Relaxed structures: I-42d CuAlS2(101) on Pbca ZnAs(010)

3 cells of CuAlS2(101) on 2 of ZnAs(010), with [1-3-1] along [10-1]; the film is strained by −3.3% and −4.9% in the plane and +4.2% along its normal. The learned potential PET-MAD placed the film on the substrate, for up to three pairs of terminations. DFT then relaxed up to 6 Å on each side of the interface, with the rest of the substrate held and the rest of the film rigid, and the same atoms of each slab alone.

The interface (24 Al, 56 As, 24 Cu, 48 S and 56 Zn atoms), relaxed in r2SCAN+rVV10:
208
Lattice="5.6609 7.5307 0 -5.6609 7.5307 0 0 0 57.6" pbc="T T F"
As -0.797 3.019 7.053
As -3.63 8.275 7.053
As 2.031 8.275 7.053
As -0.797 10.55 7.053
Zn -2.422 4.708 7.741
Zn 3.239 4.708 7.741
Zn 0.408 6.588 7.735
Zn 0.408 14.118 7.735
As 0.787 4.324 8.396
As -2.044 6.973 8.396
As 3.617 6.973 8.396
As 0.787 11.855 8.396
Zn -0.062 1.324 8.688
Zn -0.062 8.854 8.688
Zn -2.889 9.966 8.688
Zn 2.772 9.966 8.688
Zn -0.184 4.753 10.62
Zn -3.013 6.544 10.622
Zn 2.648 6.544 10.622
Zn -0.184 12.284 10.62
As -2.038 2.996 10.93
As -4.869 8.3 10.929
As 0.792 8.3 10.929
As -2.038 10.527 10.93
As 2.053 4.53 11.972
As -0.777 6.766 11.972
As 4.884 6.766 11.972
As 2.053 12.061 11.972
Zn 0.22 2.761 12.275
Zn -2.61 8.535 12.275
Zn 3.051 8.535 12.275
Zn 0.22 10.291 12.275
Zn -2.61 4.77 14.21
Zn 3.051 4.77 14.21
Zn 0.22 6.526 14.21
Zn 0.22 14.057 14.21
As -0.777 3.001 14.512
As -3.608 8.295 14.512
As 2.053 8.295 14.512
As -0.777 10.531 14.512
As 0.777 4.53 15.58
As -2.053 6.766 15.58
As 3.608 6.766 15.58
As 0.777 12.061 15.58
Zn -0.22 1.005 15.882
Zn -0.22 8.535 15.882
Zn -3.051 10.291 15.882
Zn 2.61 10.291 15.882
Zn -0.22 4.77 17.817
Zn -3.051 6.526 17.817
Zn 2.61 6.526 17.817
Zn -0.22 12.301 17.817
As -2.053 3.001 18.119
As -4.884 8.295 18.119
As 0.777 8.295 18.119
As -2.053 10.531 18.119
As 2.053 4.53 19.187
As -0.777 6.766 19.187
As 4.884 6.766 19.187
As 2.053 12.061 19.187
Zn 0.22 2.761 19.489
Zn -2.61 8.535 19.489
Zn 3.051 8.535 19.489
Zn 0.22 10.291 19.489
Zn -2.61 4.77 21.424
Zn 3.051 4.77 21.424
Zn 0.22 6.526 21.424
Zn 0.22 14.057 21.424
As -0.777 3.001 21.727
As -3.608 8.295 21.727
As 2.053 8.295 21.727
As -0.777 10.531 21.727
As 0.777 4.53 22.794
As -2.053 6.766 22.794
As 3.608 6.766 22.794
As 0.777 12.061 22.794
Zn -0.22 1.005 23.097
Zn -0.22 8.535 23.097
Zn -3.051 10.291 23.097
Zn 2.61 10.291 23.097
Zn -0.22 4.77 25.032
Zn -3.051 6.526 25.032
Zn 2.61 6.526 25.032
Zn -0.22 12.301 25.032
As -2.053 3.001 25.334
As -4.884 8.295 25.334
As 0.777 8.295 25.334
As -2.053 10.531 25.334
As 2.026 12.05 26.326
As 2.079 4.545 26.386
As -0.81 6.79 26.389
As 4.865 6.778 26.425
Zn 0.252 2.783 26.672
Zn 3.038 8.545 26.723
Zn 0.181 10.273 26.71
Zn -2.68 8.545 26.776
Zn -2.482 4.895 28.413
Zn 0.127 6.528 28.642
Zn 2.94 4.765 28.698
Zn -0.002 14.193 28.768
As -0.662 3.223 28.892
As 2.002 8.272 28.933
As -0.78 10.63 28.974
As -3.669 8.274 29.094
As 0.956 12.111 29.79
As -2.109 6.652 30.044
Zn 2.734 10.315 29.986
As 0.908 4.717 30.097
Zn -0.368 8.577 30.224
Zn -0.31 1.213 30.262
As 3.522 6.932 30.312
Zn -2.989 10.354 30.487
Cu 1.838 6.376 31.913
Cu 1.338 11.272 31.925
S -0.481 2.359 32.311
S -0.033 7.567 32.284
Cu -3.991 9.202 32.305
S -0.538 12.388 32.354
Cu -1.956 6.343 32.459
Cu 3.592 8.222 32.532
Cu -2.153 10.874 32.745
S -3.71 7.336 33.526
S 2.07 9.913 33.516
S 1.965 4.839 33.571
Al 0.196 3.555 34.057
Al 0.296 8.686 34.142
Al 0.172 13.574 34.062
S -1.47 4.987 34.519
S 4.155 7.393 34.669
S -1.486 9.879 34.729
Al -3.192 8.576 35.342
Al 2.564 11.216 35.309
Al 2.493 6.088 35.361
S 0.763 2.385 35.903
S 0.783 7.406 35.917
S 0.782 12.425 35.896
Cu -0.961 6.054 36.476
Cu 4.692 8.598 36.52
Cu -0.936 11.115 36.54
S 2.984 9.96 37.132
S 2.992 4.892 37.181
S -2.666 7.395 37.171
Cu 1.238 3.571 37.761
Cu -4.423 6.081 37.761
Cu 1.238 8.591 37.761
S -0.446 4.925 38.422
S 5.215 7.435 38.422
S -0.446 9.945 38.422
Al -2.156 3.62 38.967
Al 3.505 6.13 38.967
Al -2.156 8.641 38.967
S 1.813 7.422 39.615
S -3.848 9.932 39.615
S 1.813 12.442 39.615
Al 0.104 1.113 40.238
Al 0.104 6.133 40.238
Al 0.104 11.154 40.238
S -1.604 2.423 40.787
S -1.604 7.443 40.787
S -1.604 12.464 40.787
Cu 2.366 3.593 41.468
Cu -3.295 6.103 41.468
Cu 2.366 8.613 41.468
S 0.639 4.929 42.061
S -5.022 7.44 42.061
S 0.639 9.95 42.061
Cu -1.064 3.571 42.671
Cu -1.064 8.591 42.671
Cu -1.064 13.612 42.671
S -2.748 4.925 43.332
S 2.913 7.435 43.332
S -2.748 9.945 43.332
Al 1.203 6.13 43.876
Al -4.458 8.641 43.876
Al 1.203 11.151 43.876
S -0.489 2.401 44.525
S -0.489 7.422 44.525
S -0.489 12.442 44.525
Al -2.198 6.133 45.148
Al 3.463 8.643 45.148
Al -2.198 11.154 45.148
S 1.743 4.923 45.69
S -3.918 7.433 45.69
S 1.743 9.944 45.69
Cu -0.01 3.665 46.374
Cu -0.01 8.686 46.374
Cu -0.01 13.706 46.374
S -1.765 4.935 46.992
S 3.896 7.445 46.992
S -1.765 9.955 46.992
Cu 2.255 5.942 47.659
Cu -3.406 8.452 47.659
Cu 2.255 10.962 47.659
S 0.52 2.322 48.108
S 0.52 7.343 48.108
S 0.52 12.364 48.108
Al -1.252 6.139 48.86
Al 4.409 8.649 48.86
Al -1.252 11.159 48.86
Al 0.917 4.031 49.427
Al -4.744 6.541 49.427
Al 0.917 9.051 49.427
S 2.846 4.998 49.619
S -2.815 7.508 49.619
S 2.846 10.018 49.619
S -0.647 4.916 50.588
S 5.014 7.426 50.588
S -0.647 9.936 50.588

The strained slab of I-42d CuAlS2(101) alone (24 Al, 24 Cu and 48 S atoms), relaxed in r2SCAN+rVV10:
96
Lattice="5.6609 7.5307 0 -5.6609 7.5307 0 0 0 32" pbc="T T F"
S -0.421 2.813 6.655
S -0.421 7.834 6.655
S -0.421 12.854 6.655
Cu 0.904 1.287 7.241
Cu 0.904 6.307 7.241
Cu 0.904 11.327 7.241
Cu -1.598 6.427 7.904
Cu 4.063 8.937 7.904
Cu -1.598 11.447 7.904
S 2.012 4.838 8.309
S -3.648 7.348 8.309
S 2.013 9.859 8.309
Al 0.182 3.542 8.683
Al 0.182 8.563 8.683
Al 0.182 13.583 8.683
S -1.458 4.878 9.481
S 4.203 7.388 9.481
S -1.458 9.899 9.481
Al 2.445 6.147 10.109
Al -3.216 8.658 10.109
Al 2.444 11.168 10.109
S 0.735 2.444 10.61
S 0.735 7.464 10.61
S 0.735 12.485 10.61
Cu -0.954 6.132 11.305
Cu 4.707 8.642 11.305
Cu -0.954 11.153 11.305
S 2.952 4.925 11.914
S -2.709 7.435 11.914
S 2.952 9.946 11.914
Cu 1.198 3.588 12.514
Cu -4.463 6.098 12.514
Cu 1.198 8.609 12.514
S -0.486 4.942 13.175
S 5.175 7.452 13.175
S -0.486 9.963 13.175
Al -2.196 3.637 13.719
Al 3.465 6.148 13.719
Al -2.196 8.658 13.719
S 1.773 2.418 14.367
S 1.773 7.439 14.367
S 1.773 12.459 14.367
Al 0.064 1.13 14.99
Al 0.064 6.15 14.99
Al 0.064 11.171 14.99
S -1.643 2.44 15.539
S -1.643 7.46 15.539
S -1.644 12.481 15.539
Cu 2.326 3.61 16.221
Cu -3.335 6.12 16.221
Cu 2.326 8.63 16.221
S 0.6 4.947 16.814
S -5.061 7.457 16.814
S 0.6 9.967 16.814
Cu -1.104 3.588 17.424
Cu 4.557 6.098 17.424
Cu -1.104 8.609 17.424
S -2.788 4.942 18.085
S 2.873 7.452 18.085
S -2.788 9.963 18.085
Al 1.163 6.148 18.629
Al -4.498 8.658 18.629
Al 1.163 11.168 18.629
S -0.529 2.418 19.277
S -0.529 7.439 19.277
S -0.529 12.459 19.277
Al -2.237 6.15 19.9
Al 3.423 8.661 19.9
Al -2.237 11.171 19.9
S 1.703 4.94 20.443
S -3.958 7.45 20.443
S 1.703 9.961 20.443
Cu -0.05 3.683 21.127
Cu -0.05 8.703 21.127
Cu -0.05 13.723 21.127
S -1.804 4.952 21.745
S 3.856 7.462 21.745
S -1.804 9.972 21.745
Cu 2.215 5.959 22.411
Cu -3.446 8.469 22.411
Cu 2.215 10.979 22.411
S 0.48 2.34 22.861
S 0.48 7.36 22.861
S 0.48 12.381 22.861
Al -1.292 6.156 23.613
Al 4.37 8.666 23.613
Al -1.292 11.176 23.613
Al 0.877 4.048 24.18
Al -4.784 6.558 24.18
Al 0.877 9.068 24.18
S 2.806 5.015 24.372
S -2.855 7.525 24.372
S 2.806 10.035 24.372
S -0.687 4.933 25.34
S 4.974 7.443 25.34
S -0.687 9.953 25.34

The interface (24 Al, 56 As, 24 Cu, 48 S and 56 Zn atoms), relaxed in r2SCAN+rVV10:
208
Lattice="5.6609 7.5307 0 -5.6609 7.5307 0 0 0 57.6" pbc="T T F"
As -0.797 3.019 7.02
As -3.63 8.275 7.021
As 2.031 8.275 7.021
As -0.797 10.55 7.02
Zn -2.422 4.708 7.709
Zn 3.239 4.708 7.709
Zn 0.408 6.588 7.703
Zn 0.408 14.118 7.703
As 0.787 4.324 8.363
As -2.044 6.973 8.363
As 3.617 6.973 8.363
As 0.787 11.855 8.363
Zn -0.062 1.324 8.656
Zn -0.062 8.854 8.656
Zn -2.889 9.966 8.656
Zn 2.772 9.966 8.656
Zn -0.184 4.753 10.588
Zn -3.013 6.544 10.59
Zn 2.648 6.544 10.59
Zn -0.184 12.284 10.588
As -2.038 2.996 10.898
As -4.869 8.3 10.896
As 0.792 8.3 10.896
As -2.038 10.527 10.898
As 2.053 4.53 11.94
As -0.777 6.766 11.94
As 4.884 6.766 11.94
As 2.053 12.061 11.94
Zn 0.22 2.761 12.242
Zn -2.61 8.535 12.242
Zn 3.051 8.535 12.242
Zn 0.22 10.291 12.242
Zn -2.61 4.77 14.177
Zn 3.051 4.77 14.177
Zn 0.22 6.526 14.177
Zn 0.22 14.057 14.177
As -0.777 3.001 14.48
As -3.608 8.295 14.48
As 2.053 8.295 14.48
As -0.777 10.531 14.48
As 0.777 4.53 15.547
As -2.053 6.766 15.547
As 3.608 6.766 15.547
As 0.777 12.061 15.547
Zn -0.22 1.005 15.85
Zn -0.22 8.535 15.85
Zn -3.051 10.291 15.85
Zn 2.61 10.291 15.85
Zn -0.22 4.77 17.785
Zn -3.051 6.526 17.785
Zn 2.61 6.526 17.785
Zn -0.22 12.301 17.785
As -2.053 3.001 18.087
As -4.884 8.295 18.087
As 0.777 8.295 18.087
As -2.053 10.531 18.087
As 2.053 4.53 19.155
As -0.777 6.766 19.155
As 4.884 6.766 19.155
As 2.053 12.061 19.155
Zn 0.22 2.761 19.457
Zn -2.61 8.535 19.457
Zn 3.051 8.535 19.457
Zn 0.22 10.291 19.457
Zn -2.61 4.77 21.392
Zn 3.051 4.77 21.392
Zn 0.22 6.526 21.392
Zn 0.22 14.057 21.392
As -0.777 3.001 21.694
As -3.608 8.295 21.694
As 2.053 8.295 21.694
As -0.777 10.531 21.694
As 0.777 4.53 22.762
As -2.053 6.766 22.762
As 3.608 6.766 22.762
As 0.777 12.061 22.762
Zn -0.22 1.005 23.065
Zn -0.22 8.535 23.065
Zn -3.051 10.291 23.065
Zn 2.61 10.291 23.065
Zn -0.22 4.77 25
Zn -3.051 6.526 25
Zn 2.61 6.526 25
Zn -0.22 12.301 25
As -2.053 3.001 25.302
As -4.884 8.295 25.302
As 0.777 8.295 25.302
As -2.053 10.531 25.302
As 2.047 4.521 26.336
As -0.801 6.757 26.322
As 4.89 6.761 26.372
As 2.065 12.069 26.427
Zn -2.578 8.527 26.625
Zn 3.078 8.513 26.603
Zn 0.215 2.753 26.669
Zn 0.197 10.299 26.745
Zn 0.219 6.424 28.484
Zn 2.901 4.699 28.612
Zn -2.473 4.758 28.709
Zn 0.086 14.3 28.701
As -3.615 8.218 28.77
As 2.027 8.181 28.774
As -0.718 3.038 28.926
As -0.829 10.559 29.03
As 0.88 12.129 29.753
As 3.578 6.702 29.946
Zn -3.506 10.25 29.987
As 0.736 4.681 30.057
As -2.122 6.927 30.174
Zn -0.149 8.476 30.17
Zn 2.7 10.052 30.17
Zn -0.89 1.243 30.93
S 1.119 1.924 32.002
S 0.797 7.42 32.081
S 0.844 12.051 32.081
Al 2.68 6.29 32.293
Al -2.761 8.05 32.425
Al 2.768 10.791 32.514
S -1.218 4.661 33
S -1.366 9.7 33.022
S 4.417 7.414 33.185
Al 0.514 3.459 33.65
Al 0.378 13.537 33.754
Al 0.36 8.603 33.889
S 2.228 4.842 34.031
S -3.434 7.082 34.333
S 2.147 9.807 34.439
Cu -1.675 5.765 34.907
Cu -1.867 10.942 34.874
Cu 3.913 8.543 35.076
S 0.07 2.274 35.528
S -0.122 12.269 35.537
S -0.047 7.217 35.597
Cu 1.731 5.854 36.063
Cu -3.926 8.386 36.128
Cu 1.638 11.056 36.242
S -2.231 4.729 36.845
S 3.389 7.234 36.832
S -2.249 9.77 36.804
Al -0.506 3.429 37.366
Al -0.532 8.464 37.383
Al -0.533 13.487 37.375
S 1.18 4.725 38.019
S -4.481 7.236 38.019
S 1.18 9.746 38.019
Al -2.773 5.947 38.642
Al 2.888 8.457 38.642
Al -2.773 10.967 38.642
S -1.065 2.237 39.191
S -1.065 7.257 39.191
S -1.065 12.277 39.191
Cu 0.626 0.897 39.873
Cu 0.626 5.917 39.873
Cu 0.626 10.938 39.873
S -3.308 4.743 40.466
S 2.353 7.253 40.466
S -3.308 9.764 40.466
Cu -1.605 3.385 41.075
Cu 4.056 5.895 41.075
Cu -1.605 8.405 41.075
S 0.08 4.739 41.736
S 0.08 9.759 41.736
S 0.08 14.78 41.736
Al 1.79 3.434 42.281
Al -3.871 5.944 42.281
Al 1.79 8.455 42.281
S 3.482 4.725 42.929
S -2.179 7.236 42.929
S 3.482 9.746 42.929
Al -0.471 0.927 43.552
Al -0.471 5.947 43.552
Al -0.471 10.967 43.552
S 1.237 2.237 44.101
S 1.237 7.257 44.101
S 1.237 12.277 44.101
Cu 2.928 5.917 44.782
Cu -2.733 8.427 44.782
Cu 2.928 10.938 44.782
S -1.006 4.743 45.375
S 4.655 7.253 45.375
S -1.006 9.764 45.375
Cu 0.743 3.422 45.959
Cu 0.743 8.443 45.959
Cu 0.743 13.463 45.959
S 2.428 4.764 46.665
S -3.233 7.274 46.665
S 2.428 9.784 46.665
Al -1.511 5.976 47.181
Al 4.15 8.486 47.181
Al -1.511 10.996 47.181
S 0.248 2.197 47.795
S 0.248 7.217 47.795
S 0.248 12.238 47.795
Al 1.891 5.881 48.596
Al -3.77 8.392 48.596
Al 1.891 10.902 48.596
S -1.924 4.646 48.959
S 3.737 7.157 48.959
S -1.924 9.667 48.959
Cu 0.128 3.763 49.364
Cu 0.128 8.784 49.364
Cu 0.128 13.804 49.364
Cu 2.624 3.615 49.992
Cu -3.037 6.126 49.992
Cu 2.624 8.636 49.992
S 1.313 5.14 50.624
S -4.348 7.65 50.624
S 1.313 10.16 50.624

The strained slab of I-42d CuAlS2(101) alone (24 Al, 24 Cu and 48 S atoms), relaxed in r2SCAN+rVV10:
96
Lattice="5.6609 7.5307 0 -5.6609 7.5307 0 0 0 32" pbc="T T F"
S 1.036 2.236 6.633
S 1.035 7.256 6.633
S 1.036 12.277 6.633
S -1.134 4.827 7.624
S 4.527 7.337 7.624
S -1.134 9.847 7.624
Al 2.603 6.351 7.777
Al -3.058 8.862 7.777
Al 2.603 11.372 7.777
Al 0.432 3.454 8.368
Al 0.432 8.475 8.368
Al 0.432 13.495 8.368
S 2.197 4.665 9.128
S -3.464 7.175 9.128
S 2.197 9.686 9.128
Cu -1.711 5.803 9.583
Cu 3.95 8.313 9.583
Cu -1.711 10.823 9.583
S -0.065 2.254 10.239
S -0.065 7.275 10.239
S -0.065 12.295 10.239
Cu 1.671 5.977 10.89
Cu -3.99 8.488 10.89
Cu 1.671 10.998 10.89
S -2.24 4.754 11.543
S 3.421 7.264 11.543
S -2.24 9.774 11.543
Al -0.521 3.445 12.085
Al -0.521 8.465 12.085
Al -0.521 13.486 12.085
S 1.177 4.74 12.739
S -4.484 7.251 12.739
S 1.177 9.761 12.739
Al -2.776 5.962 13.362
Al 2.885 8.473 13.362
Al -2.776 10.983 13.362
S -1.068 2.252 13.911
S -1.068 7.272 13.911
S -1.068 12.293 13.911
Cu 0.623 0.912 14.593
Cu 0.623 5.932 14.593
Cu 0.623 10.953 14.593
S -3.311 4.758 15.186
S 2.35 7.269 15.186
S -3.311 9.779 15.186
Cu -1.608 3.4 15.795
Cu 4.053 5.91 15.795
Cu -1.608 8.421 15.795
S 0.076 4.754 16.456
S 0.076 9.774 16.456
S 0.076 14.795 16.456
Al 1.787 3.449 17.001
Al -3.874 5.96 17.001
Al 1.787 8.47 17.001
S 3.479 4.74 17.649
S -2.182 7.251 17.649
S 3.479 9.761 17.649
Al -0.474 0.942 18.272
Al -0.474 5.962 18.272
Al -0.474 10.983 18.272
S 1.234 2.252 18.821
S 1.234 7.272 18.821
S 1.234 12.293 18.821
Cu 2.925 5.932 19.503
Cu -2.736 8.443 19.503
Cu 2.925 10.953 19.503
S -1.009 4.758 20.096
S 4.652 7.269 20.096
S -1.009 9.779 20.096
Cu 0.74 3.438 20.68
Cu 0.74 8.458 20.68
Cu 0.74 13.479 20.68
S 2.425 4.779 21.385
S -3.236 7.289 21.385
S 2.425 9.8 21.385
Al -1.514 5.991 21.901
Al 4.147 8.501 21.901
Al -1.514 11.012 21.901
S 0.245 2.212 22.515
S 0.245 7.233 22.515
S 0.245 12.253 22.515
Al 1.888 5.897 23.316
Al -3.773 8.407 23.316
Al 1.888 10.917 23.316
S -1.927 4.662 23.679
S 3.733 7.172 23.679
S -1.928 9.682 23.679
Cu 0.125 3.778 24.084
Cu 0.125 8.799 24.084
Cu 0.125 13.819 24.084
Cu 2.621 3.631 24.712
Cu -3.04 6.141 24.712
Cu 2.621 8.651 24.712
S 1.31 5.155 25.344
S -4.351 7.665 25.344
S 1.31 10.175 25.344
